Relaxed crystal structures

In2AlN3 (P63mc), no spin, relaxed in r2SCAN:
{"group": "P6_3mc", "cell": {"a": 3.389, "c": 16.677}, "sites": [["Al", "2b", "1/3", "2/3", 0], ["N", "2b", "1/3", "2/3", 0.1116], ["In", "2b", "1/3", "2/3", 0.6597], ["N", "2b", "1/3", "2/3", 0.7886], ["In", "2b", "1/3", "2/3", 0.3373], ["N", "2b", "1/3", "2/3", 0.4685]]}

CdInAlSe4 (I-4), relaxed in r2SCAN:
{"group": "I-4", "cell": {"a": 5.984, "c": 10.958}, "sites": [["Cd", "2a", 0, 0, 0], ["In", "2b", 0, 0, 0.5], ["Al", "2c", 0, 0.5, 0.25], ["Se", "8g", 0.2431, 0.2484, 0.3571]]}

ZnInAlS4 (I-4), relaxed in r2SCAN:
{"group": "I-4", "cell": {"a": 5.526, "c": 10.413}, "sites": [["Zn", "2a", 0, 0, 0], ["In", "2b", 0, 0, 0.5], ["Al", "2c", 0, 0.5, 0.25], ["S", "8g", 0.2345, 0.2444, 0.1354]]}

In2AlP3 (Imm2), relaxed in r2SCAN:
{"group": "Imm2", "cell": {"a": 4.068, "b": 12.211, "c": 5.759}, "sites": [["Al", "2a", 0, 0, 0], ["In", "4d", 0, 0.3359, 1.0002], ["P", "2b", 0, 0.5, 0.7234], ["P", "4d", 0, 0.1586, 0.7646]]}

ZnInAlS4 (P3m1), no spin, relaxed in r2SCAN:
{"group": "P3m1", "cell": {"a": 3.8, "c": 11.969}, "sites": [["In", "1a", 0, 0, 0.5], ["S", "1b", "1/3", "2/3", 0.6311], ["Al", "1b", "1/3", "2/3", 0.8171], ["S", "1c", "2/3", "1/3", 0.8814], ["S", "1c", "2/3", "1/3", 0.3919], ["Zn", "1c", "2/3", "1/3", 0.1762], ["S", "1b", "1/3", "2/3", 0.1276]]}
